Relaxed point defects in TiThBa2O6 (R-3)

Each is one defect in a periodic cell, named by the atoms that it adds and removes. Nearby atoms may have rearranged, and its site needn't be the most stable one. Unless it was free, the lattice is the bulk crystal's, which may come from another functional.

O in place of one Th atom (Ba12O37Th5Ti6, charge -4), loosely relaxed in r2SCAN:
60
Lattice="0 3.4838 9.7833 0 10.4513 0 -9.0511 5.2257 0" pbc="T T T"
Ti -0.005 0.168 0.101
O -1.542 9.764 0.936
O -7.827 14.533 0.954
O -1.769 4.135 1.141
O -2.785 6.8 1.125
Ba -0.017 6.84 1.097
O -7.568 9.737 1.054
O -5.847 12.024 1.106
O -4.564 4.644 1.245
Ba -5.973 6.993 1.231
Ba -3.085 12.183 1.233
O -4.783 9.414 1.294
O -8.759 6.648 1.465
Th -9.045 8.694 2.415
Th -2.973 8.677 2.396
Th -6.109 13.942 2.366
Ba -3.053 5.187 3.635
Ba -5.979 10.455 3.624
O -3.198 10.606 3.645
O -6.289 5.345 3.706
O -0.266 5.3 3.708
O -4.447 7.55 3.726
O -1.27 7.951 3.722
O -7.264 8.054 3.725
O -7.544 12.735 3.686
O -4.366 13.198 3.656
O -1.509 2.418 3.769
Ba -0.021 10.476 4.104
Ti -6.038 6.949 4.904
Ti -9.035 12.207 4.872
Ti -3.025 12.179 4.909
O -1.871 11.206 5.942
O -4.603 11.588 5.937
O -8.818 13.692 5.939
O -7.484 16.873 5.911
Ba -0.006 3.451 5.976
O -4.742 5.886 6.021
O -1.53 6.323 6.037
O -5.729 8.556 6.03
O -7.761 11.126 5.995
O -2.817 13.82 6.035
Ba -6.142 13.97 6.11
Ba -2.858 8.74 6.181
Th -6.018 10.41 7.331
Th -3.001 5.219 7.395
O -0.141 12.829 8.296
Ba -6.524 6.77 8.377
Ba -2.697 11.934 8.414
Ba -8.922 12.5 8.358
O -7.102 14.669 8.525
O -1.681 9.106 8.615
O -4.315 9.689 8.63
O -0.164 11.391 8.569
O -3.489 7.002 8.696
O -6.078 12.217 8.657
O -4.323 14.408 8.749
O -1.218 4.799 8.81
O -7.509 9.547 8.796
Ti -3.048 8.619 9.716
Ti -5.953 13.889 9.701

O in place of one Th atom (Ba12O37Th5Ti6, charge -1, atomic moments summing to 0.9 μB), loosely relaxed in r2SCAN:
60
Lattice="0 3.4838 9.7833 0 10.4513 0 -9.0511 5.2257 0" pbc="T T T"
Ti -5.999 10.403 0.004
Ti -0.006 10.396 0.01
Ti -3.214 5.147 0.095
Ba -8.98 12.121 0.824
O -2.709 6.85 0.947
O -1.647 4.381 1.006
O -8.888 6.897 1.118
O -1.517 9.843 1.126
O -4.558 4.611 1.179
O -7.485 9.716 1.184
O -5.923 12.039 1.205
O -7.781 14.715 1.215
Ba -6.11 7.006 1.285
O -4.679 9.472 1.262
Ba -3.055 12.105 1.287
Th -0.034 3.465 2.426
Th -2.935 8.641 2.435
Th -6.147 13.885 2.52
Ba -5.965 10.366 3.629
O -4.357 13.166 3.645
O -1.59 2.456 3.706
O -6.108 5.364 3.714
O -0.17 5.398 3.708
O -4.473 7.613 3.713
O -7.356 7.905 3.723
O -3.2 10.563 3.713
Ba -3.123 5.147 3.753
O -1.269 8.041 3.939
Ba -0.008 10.498 3.916
O -7.62 13.038 4.059
Ti -0.048 6.799 4.833
Ti -6.056 6.939 4.916
Ti -3.057 12.169 4.908
O -5.869 8.62 5.973
O -1.821 11.353 5.971
O -4.601 11.561 5.965
O -2.922 13.877 5.989
O -7.401 16.716 5.962
O -4.682 6.043 6.063
O -1.493 6.388 6.055
Ba -3.001 8.727 6.098
O -7.818 11.375 6.165
Ba -6.153 14.018 6.247
Ba -0.056 3.08 6.272
O -9.027 14.151 6.395
O -0.247 9.882 7.321
Th -6.032 10.423 7.338
Th -2.999 5.234 7.376
O -1.187 9.454 8.228
Ba -6.326 6.785 8.427
O -4.157 9.668 8.536
Ba -2.858 12.112 8.469
O -1.253 4.425 8.578
Ba -8.995 12.128 8.57
O -3.106 7.148 8.654
O -7.488 9.346 8.69
O -6.105 12.224 8.722
O -0.105 12.365 8.726
O -4.465 14.579 8.733
O -7.219 14.728 8.698

O in place of one Th atom (Ba12O37Th5Ti6, charge -3, atomic moments summing to 0.9 μB), loosely relaxed in r2SCAN:
60
Lattice="0 3.4838 9.7833 0 10.4513 0 -9.0511 5.2257 0" pbc="T T T"
Ti -9.023 5.344 0.111
O -1.51 9.696 0.911
O -7.816 14.467 0.903
O -1.737 4.129 1.094
Ba -0.021 6.844 1.115
O -7.523 9.743 1.125
O -5.797 12.017 1.146
O -4.578 4.59 1.192
O -2.815 6.774 1.177
Ba -5.952 6.997 1.246
O -4.708 9.408 1.196
Ba -3.08 12.187 1.242
O -8.73 6.65 1.383
Th -0.003 3.46 2.421
Th -2.959 8.694 2.422
Th -6.108 13.94 2.396
Ba -3.059 5.194 3.643
Ba -5.979 10.449 3.632
O -1.527 2.399 3.748
O -0.274 5.305 3.673
O -6.299 5.368 3.71
O -4.474 7.571 3.676
O -1.255 7.973 3.734
O -3.211 10.611 3.67
O -7.548 12.738 3.692
O -4.377 13.21 3.671
O -7.304 8.035 3.759
Ba -0.009 10.495 4.223
Ti -6.022 6.968 4.916
Ti -9.037 12.204 4.875
Ti -3.042 12.188 4.916
Ba -0.008 3.442 5.998
O -4.704 5.92 5.998
O -1.512 6.325 6.019
O -7.417 6.449 5.99
O -5.68 8.595 6.007
O -7.768 11.111 5.981
O -1.887 11.257 5.984
O -4.612 11.618 5.989
O -8.819 13.681 5.963
O -2.816 13.838 6.013
Ba -2.844 8.786 6.196
Ba -6.159 14.029 6.173
Th -6.048 10.413 7.322
Th -2.983 5.215 7.361
O -0.226 12.613 8.273
Ba -6.242 6.809 8.427
O -0.105 11.276 8.385
Ba -2.929 12.032 8.438
Ba -8.98 12.558 8.384
O -3.391 7.046 8.644
O -7.184 14.749 8.63
O -1.205 4.623 8.723
O -1.682 9.233 8.651
O -7.541 9.313 8.665
O -4.354 9.71 8.665
O -6.167 12.235 8.658
O -4.424 14.472 8.67
Ti -3.035 8.665 9.739
Ti -6 13.915 9.738

O in place of one Ti atom (Ba12O37Th6Ti5, charge +2, atomic moments summing to 1.9 μB), loosely relaxed in r2SCAN:
60
Lattice="0 3.4838 9.7833 0 10.4513 0 -9.0511 5.2257 0" pbc="T T T"
Ti -6.056 10.445 0.002
O -7.652 14.894 0.905
O -1.703 4.291 1.125
O -4.499 4.527 1.137
O -4.729 9.525 1.136
O -5.908 12.1 1.132
O -2.889 6.812 1.185
Ba -0.05 6.967 1.182
O -1.582 9.654 1.247
O -7.51 9.807 1.16
Ba -2.974 12.162 1.199
O -8.868 6.981 1.274
Ba -5.986 7.045 1.274
Th -0.014 3.541 2.467
Th -3.055 8.698 2.489
Th -5.993 13.932 2.461
Ba -6.038 10.502 3.644
Ba -0.048 10.471 3.626
Ba -3.039 5.23 3.65
O -6.19 5.422 3.672
O -0.176 5.393 3.711
O -3.201 10.624 3.719
O -7.615 12.93 3.713
O -1.564 2.455 3.784
O -4.547 7.689 3.768
O -1.336 7.924 3.811
O -7.347 7.98 3.814
O -4.386 13.163 3.772
Ti -6.142 6.992 4.889
Ti -0.011 6.969 4.892
Ti -3.006 12.187 4.891
O -4.69 5.971 5.995
O -1.459 6.278 6.008
O -7.723 11.213 6.025
O -1.704 11.214 5.969
O -4.519 11.483 6.041
O -7.498 16.696 5.982
O -5.883 8.521 6.125
Ba -3.045 8.702 6.127
O -8.877 13.771 6.07
O -2.881 13.769 6.056
Ba -6.033 13.902 6.136
Ba -0.059 3.46 6.156
Th -3.052 5.235 7.293
Th -0.014 10.394 7.308
Th -6.005 10.466 7.328
Ba -5.969 6.833 8.505
O -0.109 12.183 8.502
O -1.48 4.497 8.558
Ba -0.037 6.971 8.59
O -3.191 7.123 8.607
O -1.565 9.383 8.647
Ba -2.959 12.235 8.58
O -4.61 14.627 8.616
O -7.372 14.847 8.635
O -4.36 9.687 8.671
O -6.232 12.287 8.655
O -7.542 9.254 8.852
O -8.401 8.664 9.779
Ti -3.042 8.712 9.778

O in place of one Ti atom (Ba12O37Th6Ti5, charge -2), loosely relaxed in r2SCAN:
60
Lattice="0 3.4838 9.7833 0 10.4513 0 -9.0511 5.2257 0" pbc="T T T"
O -0.018 10.033 0.587
O -4.574 9.524 1.006
O -1.738 4.222 1.108
O -5.709 12.116 1.113
O -4.562 4.633 1.153
O -2.765 6.819 1.172
Ba -0.036 6.9 1.164
Ba -6.091 7.004 1.158
Ba -2.945 12.198 1.187
O -7.912 14.626 1.22
O -8.668 7.183 1.349
O -1.217 9.576 1.282
O -7.388 9.892 1.294
Th -6.03 13.929 2.44
Th -3.03 8.686 2.46
Th -9.049 8.837 2.575
Ba -3.085 5.254 3.593
O -4.634 7.688 3.634
Ba -5.983 10.49 3.638
O -3.278 10.647 3.6
O -7.567 12.779 3.611
Ba -9.045 15.754 3.641
O -1.599 2.396 3.684
O -6.312 5.413 3.663
O -0.413 5.554 3.65
O -4.387 13.264 3.783
O -1.432 8.058 3.903
O -7.402 8.063 3.994
Ti -6.082 7.003 4.911
Ti -9.041 12.179 4.909
Ti -2.954 12.186 4.878
O -4.659 5.958 5.822
O -1.707 11.09 5.849
O -7.698 11.148 5.879
O -8.645 13.809 5.871
O -4.468 11.566 5.972
O -2.751 13.749 6.049
O -5.69 8.513 6.103
Ba -3.024 8.675 6.122
Ba -5.976 13.946 6.082
O -7.431 16.718 6.094
O -1.379 6.385 6.161
Ba -9.04 8.661 6.449
Th -3.078 5.263 7.291
Th -0.003 10.278 7.285
Th -5.962 10.491 7.305
O -0.376 12.058 8.323
O -7.365 9.412 8.496
Ba -2.934 12.289 8.544
O -4.687 14.599 8.473
Ba -6.164 7.002 8.557
O -3.421 7.133 8.62
O -1.541 9.167 8.581
O -1.634 4.56 8.698
O -4.235 9.818 8.665
Ba -9.043 11.908 8.748
O -6.299 12.351 8.656
O -7.402 14.936 8.78
Ti -3.038 8.696 9.736
Ti -6.033 13.96 9.754

O in place of one Ti atom (Ba12O37Th6Ti5, charge -4), loosely relaxed in r2SCAN:
60
Lattice="0 3.4838 9.7833 0 10.4513 0 -9.0511 5.2257 0" pbc="T T T"
Ti -6.081 10.455 0.045
O -8.397 7.447 1.023
O -1.755 4.178 1.134
O -4.472 4.576 1.12
Ba -6.057 6.823 1.121
Ba -2.989 12.187 1.117
O -2.766 6.799 1.161
Ba -0.019 7.142 1.151
O -4.852 9.337 1.168
O -1.709 9.722 1.22
O -7.557 10.116 1.227
O -0.808 10.912 1.236
O -5.682 12.02 1.185
O -7.511 14.447 1.193
Th -3.13 8.627 2.499
Th -9.029 8.778 2.486
Th -5.952 13.901 2.497
Ba -9.02 15.63 3.545
Ba -2.984 5.197 3.619
O -0.284 5.495 3.614
Ba -6.038 10.49 3.645
O -6.299 5.41 3.683
O -3.289 10.553 3.724
O -4.169 13.215 3.726
O -1.442 2.325 3.84
O -4.462 7.478 3.836
O -7.229 8.067 3.754
O -1.29 8.054 3.765
O -7.498 12.804 3.817
Ti -0.016 6.93 4.877
Ti -6.101 6.972 4.896
Ti -2.951 12.174 4.872
O -1.594 6.34 5.902
O -4.574 11.611 5.93
O -4.89 5.846 5.985
O -5.708 8.544 6.023
O -7.825 11.091 5.974
O -1.804 11.07 6.02
O -7.594 16.826 5.983
Ba -3.017 8.682 6.124
O -8.797 13.692 6.057
O -2.824 13.726 6.076
Ba -6.057 13.895 6.165
Ba -0.039 3.456 6.454
Th -3.144 5.251 7.277
Th -0.008 10.343 7.292
Th -5.97 10.479 7.295
O -1.488 4.613 8.406
O -7.314 9.339 8.442
O -0.322 12.063 8.489
Ba -0.006 6.774 8.59
Ba -6.184 7.02 8.644
O -3.333 7.147 8.578
O -1.472 9.188 8.632
O -4.198 9.796 8.625
Ba -2.923 12.284 8.588
O -6.299 12.363 8.614
O -7.276 14.967 8.629
O -4.53 14.525 8.678
Ti -2.991 8.689 9.751

O in place of one Ti atom (Ba12O37Th6Ti5, charge -6), loosely relaxed in r2SCAN:
60
Lattice="0 3.4838 9.7833 0 10.4513 0 -9.0511 5.2257 0" pbc="T T T"
Ti -6.043 10.438 0.132
O -9.004 15.665 0.09
O -1.688 4.328 1.134
O -4.469 4.536 1.133
O -2.9 6.832 1.115
Ba -0.16 6.953 1.064
O -8.485 7.523 1.15
O -2.31 9.883 1.069
Ba -2.916 12.333 1.061
Ba -6.023 6.833 1.159
O -7.419 13.935 1.192
O -5.022 9.246 1.258
O -7.578 10.125 1.253
O -5.498 11.918 1.277
Ba -0.005 10.438 2.363
Th -3.132 8.683 2.545
Th -0.003 3.6 2.642
Th -5.907 13.841 2.597
O -1.609 2.219 3.567
Ba -2.985 5.268 3.559
O -0.252 5.557 3.626
O -1.128 8.11 3.635
O -6.443 5.399 3.662
O -7.224 8.042 3.742
Ba -6.056 10.416 3.678
O -4.513 7.423 3.762
O -3.436 10.575 3.837
O -4.187 13.388 3.936
O -7.341 12.705 4.012
Ti -6.144 6.959 4.878
Ti -9.048 12.192 4.893
Ti -2.904 12.203 4.899
O -1.703 6.452 5.775
O -4.841 5.81 5.868
O -5.632 8.609 5.906
O -1.834 11.083 6.004
O -4.545 11.739 6.007
Ba -3.008 8.728 6.085
O -7.951 11.052 6.143
O -8.804 13.631 6.135
O -2.587 13.734 6.147
Ba -6.069 13.92 6.211
O -7.434 16.946 6.217
Th -0.007 10.357 7.135
Th -3.118 5.298 7.185
Th -5.938 10.487 7.213
Ba -9.028 8.722 7.563
O -3.509 7.22 8.501
O -1.482 9.066 8.52
O -4.055 9.883 8.493
O -1.597 5.19 8.606
O -0.617 11.677 8.612
O -6.184 12.332 8.644
Ba -3.094 12.293 8.613
O -4.584 14.618 8.63
O -7.369 14.859 8.642
Ba -6.086 6.815 8.725
O -6.733 9.259 8.686
Ba -8.915 12.258 8.701
Ti -3.018 8.727 9.648

O in place of one Ti atom (Ba12O37Th6Ti5, charge +1, atomic moments summing to 2.8 μB), loosely relaxed in r2SCAN:
60
Lattice="0 3.4838 9.7833 0 10.4513 0 -9.0511 5.2257 0" pbc="T T T"
O -8.357 5.183 -0.001
Ti -6.055 10.449 0.009
O -7.593 14.846 0.914
O -1.71 4.26 1.119
O -4.734 9.482 1.117
O -5.845 12.088 1.149
O -4.494 4.557 1.159
O -2.848 6.817 1.189
Ba -0.056 7.016 1.157
O -1.584 9.682 1.222
O -7.518 9.847 1.168
Ba -2.953 12.169 1.191
O -8.878 6.999 1.302
Ba -6.023 7.018 1.263
Th -0.02 3.566 2.483
Th -3.048 8.708 2.473
Th -5.994 13.933 2.461
Ba -3.046 5.231 3.639
Ba -0.032 10.491 3.585
O -6.225 5.421 3.666
O -0.241 5.444 3.684
Ba -6.038 10.509 3.654
O -3.257 10.649 3.679
O -7.608 12.914 3.701
O -1.562 2.45 3.786
O -4.541 7.671 3.759
O -7.331 8.008 3.828
O -1.331 8.018 3.849
O -4.385 13.202 3.798
Ti -6.112 6.988 4.891
Ti -0.036 6.978 4.89
Ti -2.994 12.178 4.887
O -1.722 11.15 5.935
O -4.718 5.933 5.999
O -1.48 6.299 6.02
O -7.736 11.148 6.001
O -4.53 11.483 6.038
O -7.517 16.728 5.985
O -5.837 8.511 6.129
Ba -3.049 8.695 6.142
O -8.796 13.726 6.107
O -2.858 13.745 6.085
Ba -6.029 13.896 6.126
Ba -0.055 3.44 6.199
Th -3.055 5.225 7.305
Th -0.02 10.374 7.294
Th -6.013 10.456 7.328
Ba -5.994 6.849 8.511
O -0.231 12.167 8.468
O -1.468 4.492 8.576
Ba -0.041 6.939 8.612
O -3.241 7.117 8.608
O -1.547 9.337 8.635
Ba -2.977 12.23 8.59
O -6.262 12.303 8.636
O -4.596 14.609 8.613
O -4.334 9.722 8.668
O -7.367 14.897 8.658
O -7.462 9.253 8.827
Ti -3.039 8.71 9.776

O in place of one Ti atom (Ba12O37Th6Ti5, charge -1, atomic moments summing to 0.9 μB), loosely relaxed in r2SCAN:
60
Lattice="0 3.4838 9.7833 0 10.4513 0 -9.0511 5.2257 0" pbc="T T T"
O -0.01 10.095 0.533
O -4.566 9.538 1.014
O -1.715 4.234 1.105
O -5.777 12.107 1.13
O -7.936 14.671 1.148
O -4.551 4.633 1.161
O -2.753 6.843 1.169
Ba -0.024 6.873 1.174
Ba -6.083 7.008 1.155
O -1.182 9.669 1.245
Ba -2.96 12.211 1.174
O -7.401 9.804 1.268
O -8.789 7.011 1.381
Th -6.03 13.936 2.446
Th -0.003 3.565 2.538
Th -3.023 8.689 2.459
Ba -3.07 5.245 3.604
O -6.319 5.406 3.644
O -4.628 7.688 3.621
Ba -5.988 10.482 3.639
O -3.232 10.624 3.635
O -7.594 12.821 3.628
O -1.602 2.419 3.686
O -0.348 5.464 3.686
Ba -9.048 15.744 3.703
O -4.395 13.239 3.775
O -7.413 8.033 3.942
O -1.399 8.012 3.864
Ti -6.08 7 4.9
Ti -9.041 12.177 4.906
Ti -2.962 12.21 4.886
O -4.677 5.953 5.812
O -7.696 11.162 5.888
O -1.688 11.158 5.911
O -4.458 11.566 5.979
O -8.699 13.787 5.954
O -2.772 13.772 6.04
O -1.393 6.376 6.134
O -5.703 8.514 6.076
Ba -3.013 8.697 6.114
Ba -5.994 13.938 6.093
O -7.448 16.722 6.086
Ba -9.045 8.681 6.434
Th -3.081 5.274 7.288
Th -0.003 10.319 7.313
Th -5.964 10.482 7.299
Ba -6.162 7.005 8.539
O -7.371 9.432 8.505
O -0.274 12.061 8.495
Ba -2.934 12.29 8.528
O -4.684 14.611 8.497
O -3.406 7.145 8.625
O -1.54 9.197 8.575
O -6.27 12.346 8.647
O -1.617 4.56 8.663
O -4.242 9.818 8.679
Ba -9.043 11.946 8.69
O -7.41 14.901 8.763
Ti -3.036 8.706 9.732
Ti -6.03 13.947 9.745

O in place of one Ti atom (Ba12O37Th6Ti5, charge -3, atomic moments summing to 0.9 μB), loosely relaxed in r2SCAN:
60
Lattice="0 3.4838 9.7833 0 10.4513 0 -9.0511 5.2257 0" pbc="T T T"
Ti -6.024 10.456 0
O -1.464 9.19 0.661
O -1.76 4.213 1.15
O -4.531 4.582 1.063
Ba -6.141 6.88 1.138
O -4.714 9.409 1.107
Ba -3.019 12.314 1.075
O -2.826 6.748 1.243
O -7.495 9.868 1.152
O -5.757 12.002 1.191
Ba -8.987 12.258 1.169
O -8.711 7.1 1.299
O -7.59 14.486 1.289
O -1.483 10.299 1.505
Th -3.043 8.685 2.457
Th -9.042 8.789 2.511
Th -5.958 13.91 2.493
Ba -3.024 5.26 3.629
Ba -5.996 10.464 3.622
Ba -8.908 15.721 3.556
O -6.193 5.438 3.686
O -0.262 5.495 3.67
O -1.222 8.071 3.703
O -4.134 13.234 3.683
O -1.423 2.315 3.824
O -4.461 7.612 3.814
O -7.248 8.068 3.784
O -3.28 10.57 3.761
O -7.457 12.799 3.862
Ti -2.95 12.195 4.841
Ti -6.06 7.007 4.897
Ti -9.045 12.186 4.88
O -1.579 6.417 5.908
O -4.557 11.673 5.921
O -4.834 5.926 5.971
O -7.84 11.139 6.02
O -2.798 13.793 6.027
O -7.559 16.804 5.984
O -5.74 8.559 6.05
Ba -3.019 8.72 6.114
O -1.792 11.137 6.059
O -8.794 13.757 6.054
Ba -6.038 13.952 6.151
Ba -0.022 3.484 6.445
Th -3.102 5.292 7.272
Th -0.001 10.354 7.296
Th -5.963 10.507 7.262
Ba -3.014 12.278 8.396
O -1.48 4.646 8.48
O -7.307 9.454 8.524
O -0.232 12.103 8.501
O -3.307 7.168 8.587
O -4.193 9.813 8.607
O -6.237 12.375 8.596
O -4.551 14.574 8.636
Ba -6.213 7.08 8.661
O -1.462 9.258 8.675
Ba -9.027 11.978 8.696
O -7.292 14.956 8.651
Ti -3.014 8.738 9.758

O in place of one Ti atom (Ba12O37Th6Ti5, charge -5, atomic moments summing to 0.9 μB), loosely relaxed in r2SCAN:
60
Lattice="0 3.4838 9.7833 0 10.4513 0 -9.0511 5.2257 0" pbc="T T T"
Ti -6.031 10.507 0.042
O -7.33 13.576 0.559
Ba -6.285 6.888 1.035
O -2.963 6.93 0.983
O -8.967 7.367 1.036
O -4.562 4.679 1.121
Ba -2.734 12.152 1.096
Ba -0.258 7.115 1.185
O -4.946 9.286 1.177
O -7.606 10.118 1.216
O -5.419 11.867 1.24
O -1.803 4.454 1.28
O -1.777 9.753 1.317
O -7.647 15.295 1.77
Th -6.051 13.861 2.351
Th -0.011 3.62 2.508
Th -3.205 8.675 2.466
O -1.574 2.3 3.637
Ba -3.091 5.189 3.636
O -7.262 7.862 3.589
Ba -6.077 10.469 3.603
Ba -0.154 10.451 3.605
O -7.609 12.697 3.627
O -1.372 7.899 3.692
O -4.504 7.438 3.822
O -4.318 13.191 3.781
O -3.381 10.537 3.852
O -6.142 5.225 3.995
O -0.331 5.319 3.956
Ti -6.104 6.926 4.822
Ti -0.052 7.008 4.87
Ti -3.011 12.229 4.86
O -8.822 13.937 5.818
O -5.833 8.724 5.853
O -2.716 13.906 5.903
O -1.765 11.18 5.973
O -4.809 6.101 6.144
O -1.54 6.547 6.09
Ba -3.053 8.746 6.09
O -7.786 11.37 6.053
O -4.475 11.79 6.103
Ba -6.056 13.987 6.126
O -7.574 16.928 6.052
Ba -0.01 3.528 6.467
Th -5.991 10.561 7.25
Th -3.068 5.265 7.295
Th -9.048 15.645 7.325
Ba -5.995 7.144 8.369
O -7.334 9.409 8.433
O -0.472 12.149 8.408
O -1.444 4.63 8.463
O -4.255 9.643 8.474
O -7.243 14.857 8.536
Ba -0.005 6.899 8.571
O -1.505 9.24 8.613
Ba -2.986 12.257 8.598
O -4.517 14.466 8.604
O -3.234 7.076 8.73
O -6.299 12.292 8.705
Ti -3.066 8.725 9.768

Ba in place of one O atom (Ba13O35Th6Ti6, charge +2), loosely relaxed in r2SCAN:
60
Lattice="0 3.4838 9.7833 0 10.4513 0 -9.0511 5.2257 0" pbc="T T T"
Ti -6.017 10.441 0.035
O -7.707 14.484 0.865
O -1.515 4.146 0.954
O -4.426 9.691 1.048
O -2.607 6.847 1.181
Ba -5.084 7.095 1.191
O -5.881 12.045 1.168
Ba -8.927 12.114 1.237
Ba -3.097 12.269 1.237
O -4.301 4.501 1.267
Ba -7.91 6.517 1.255
O -7.419 9.701 1.257
O -1.133 10.273 1.478
Th -2.775 8.868 2.437
Th -6.068 13.984 2.397
Th -0.042 3.727 2.597
O -6.369 5.608 3.401
O -1.633 2.53 3.731
Ba -3.076 5.287 3.705
O -4.547 7.836 3.726
Ba -5.921 10.471 3.68
O -7.636 12.954 3.744
O -0.341 5.506 3.768
O -3.153 10.627 3.775
O -4.454 13.149 3.835
O -7.578 7.98 3.943
O -1.36 8.054 3.938
Ba -0.069 10.479 4.053
Ti -6.04 7.031 4.822
Ti -3.069 12.245 4.875
Ti -9.027 12.254 4.938
O -4.721 5.959 5.795
O -7.698 11.243 5.984
O -1.678 11.301 6.042
Ba -0.073 3.516 6.072
O -1.43 6.285 6.138
O -5.893 8.545 6.054
Ba -3.094 8.734 6.121
O -4.54 11.454 6.07
O -8.831 13.781 6.118
O -2.909 13.8 6.056
Ba -6.052 13.881 6.115
O -7.45 16.684 6.095
Th -3.098 5.245 7.295
Th -6.118 10.355 7.386
Th 0 10.419 7.374
Ba -3.224 12.189 8.331
Ba -0.034 7.036 8.424
Ba -6.011 6.903 8.531
O -7.918 9.241 8.515
O -1.584 9.207 8.471
O -4.758 14.625 8.48
O -4.341 9.565 8.641
O -1.59 4.258 8.73
O -3.273 7.019 8.673
O -6.187 12.167 8.79
O -7.464 14.778 8.751
O -0.658 11.921 8.898
Ti -0.301 13.57 9.53
Ti -2.908 8.617 9.724

Ba in place of one O atom (Ba13O35Th6Ti6, charge +4), loosely relaxed in r2SCAN:
60
Lattice="0 3.4838 9.7833 0 10.4513 0 -9.0511 5.2257 0" pbc="T T T"
O -7.629 14.601 0.852
O -1.592 4.115 0.962
Ba -5.313 7.142 1.012
O -4.482 9.619 1.033
O -7.433 9.36 1.145
O -4.384 4.488 1.163
O -2.755 6.839 1.193
Ba -8.999 12.289 1.227
O -1.132 9.973 1.34
O -5.98 11.923 1.293
Ba -3.126 12.215 1.261
Ba -8.112 6.423 1.797
Th -6.05 13.923 2.43
Th -2.871 8.792 2.467
Th -0.101 3.871 2.594
O -6.364 5.553 3.426
O -0.346 5.692 3.593
O -1.48 2.414 3.651
Ba -3.138 5.339 3.673
O -4.63 7.798 3.69
Ba -5.934 10.404 3.66
O -3.15 10.647 3.704
O -7.685 13.074 3.79
O -4.371 13.187 3.829
O -7.537 8.02 3.853
O -1.485 7.998 4.023
Ba -0.208 10.212 4.184
Ti -6.077 6.989 4.848
Ti -3.054 12.196 4.88
Ti -0.002 6.976 4.991
O -4.688 5.981 5.827
O -7.698 11.143 5.871
Ba -0.042 3.383 6.024
O -4.496 11.425 5.997
O -7.463 16.587 6.034
O -1.386 6.152 6.109
O -5.98 8.486 6.096
O -1.698 11.199 6.056
O -2.828 13.746 6.078
Ba -6.012 13.896 6.118
Ba -3.119 8.692 6.153
O -8.869 13.696 6.216
Th -3.033 5.201 7.306
Th -6.101 10.405 7.317
Th -9.031 15.594 7.415
Ba -3.137 12.125 8.356
O -0.414 12.373 8.394
Ba -5.952 6.919 8.524
O -3.187 7.114 8.542
Ba -9.039 12.213 8.54
O -4.358 9.597 8.612
O -6.065 12.327 8.554
O -4.707 14.754 8.598
O -1.567 9.419 8.661
O -7.769 9.61 8.834
O -7.461 14.834 8.849
O -1.423 4.521 8.894
Ti -0.161 13.733 9.475
Ti -2.95 8.603 9.731
Ti -6.011 13.917 9.78

Ba in place of one O atom (Ba13O35Th6Ti6, charge +3, atomic moments summing to 0.8 μB), loosely relaxed in r2SCAN:
60
Lattice="0 3.4838 9.7833 0 10.4513 0 -9.0511 5.2257 0" pbc="T T T"
Ti -6.016 10.443 0.015
O -1.545 4.103 0.94
O -7.648 14.516 0.885
O -4.416 9.669 1.036
Ba -5.156 7.156 1.126
O -4.339 4.52 1.238
O -2.654 6.841 1.179
O -7.405 9.53 1.227
O -5.923 11.982 1.223
Ba -8.935 12.163 1.242
Ba -3.122 12.248 1.221
Ba -7.975 6.441 1.454
O -1.141 10.263 1.466
Th -2.775 8.857 2.441
Th -6.053 13.958 2.43
Th -0.08 3.781 2.604
O -6.372 5.604 3.39
O -1.59 2.485 3.706
Ba -3.108 5.325 3.677
O -0.338 5.557 3.734
O -4.562 7.832 3.684
Ba -5.92 10.441 3.67
O -3.142 10.623 3.772
O -7.653 13.005 3.768
O -4.421 13.149 3.832
O -7.576 7.987 3.889
O -1.378 8.049 3.961
Ba -0.098 10.406 4.116
Ti -6.058 7.02 4.828
Ti -3.057 12.234 4.869
Ti -9.031 12.249 4.961
O -4.726 5.964 5.778
O -5.911 8.537 6.036
O -7.691 11.226 5.957
O -2.887 13.793 6.046
Ba -0.059 3.499 6.068
O -1.42 6.272 6.134
Ba -3.097 8.728 6.12
O -1.67 11.292 6.06
O -4.516 11.442 6.05
Ba -6.041 13.869 6.123
O -7.452 16.681 6.076
O -8.834 13.763 6.153
Th -3.095 5.247 7.273
Th -6.108 10.373 7.358
Th -9.049 15.631 7.395
Ba -3.191 12.188 8.327
Ba -6.012 6.917 8.53
Ba -0.004 7.007 8.452
O -1.591 9.222 8.504
O -4.75 14.678 8.517
O -3.281 7.039 8.644
O -7.875 9.358 8.597
O -1.57 4.311 8.716
O -4.35 9.573 8.652
O -6.123 12.225 8.703
O -7.469 14.773 8.795
O -0.594 11.958 8.875
Ti -0.293 13.63 9.504
Ti -2.924 8.6 9.711

Ba in place of one Th atom (Ba13O36Th5Ti6, charge -2), loosely relaxed in r2SCAN:
60
Lattice="0 3.4838 9.7833 0 10.4513 0 -9.0511 5.2257 0" pbc="T T T"
Ti -3.011 5.198 0.001
Ti -0.024 10.46 0.001
O -2.773 6.831 1.132
O -4.73 9.368 1.138
O -7.564 9.842 1.094
O -7.773 14.657 1.118
O -1.813 4.173 1.216
O -4.592 4.622 1.158
O -8.78 6.855 1.205
Ba -6.034 6.968 1.235
O -1.48 9.908 1.241
O -5.731 12.007 1.221
Ba -9.047 12.184 1.216
Ba -3.017 12.184 1.254
Th 0.001 3.477 2.444
Th -3.011 8.718 2.444
Th -6.043 13.928 2.445
Ba -6.028 10.451 3.636
O -7.571 12.73 3.644
Ba -3.025 5.22 3.659
O -0.272 5.334 3.681
O -4.458 7.569 3.729
O -7.241 8.017 3.678
Ba -0.002 10.461 3.668
O -3.319 10.635 3.667
O -4.322 13.273 3.746
O -1.486 2.347 3.798
O -6.279 5.359 3.757
O -1.28 7.982 3.769
Ti -6.039 6.991 4.887
Ti -9.027 12.18 4.888
Ti -3.036 12.175 4.893
O -4.73 5.972 6.041
O -1.5 6.321 6.036
O -7.468 6.572 5.966
O -5.688 8.625 6.002
O -7.771 11.046 5.96
O -1.969 11.13 5.969
O -4.638 11.647 5.987
O -8.664 13.619 5.977
Ba -0.036 3.475 6.141
Ba -3.004 8.673 6.137
O -2.801 13.799 6.071
Ba -6.003 13.969 6.137
Th -6.034 10.448 7.312
Ba -0.003 10.453 7.339
Th -3.014 5.22 7.359
Ba -6.057 7.01 8.533
Ba -9.014 12.193 8.539
Ba -3.043 12.164 8.53
O -7.55 9.358 8.637
O -4.316 9.706 8.632
O -6.249 12.327 8.599
O -1.282 4.631 8.714
O -3.365 7.048 8.67
O -1.579 9.097 8.709
O -0.388 12.512 8.687
O -4.418 14.481 8.683
O -7.087 14.996 8.706
Ti -6.016 13.95 9.779
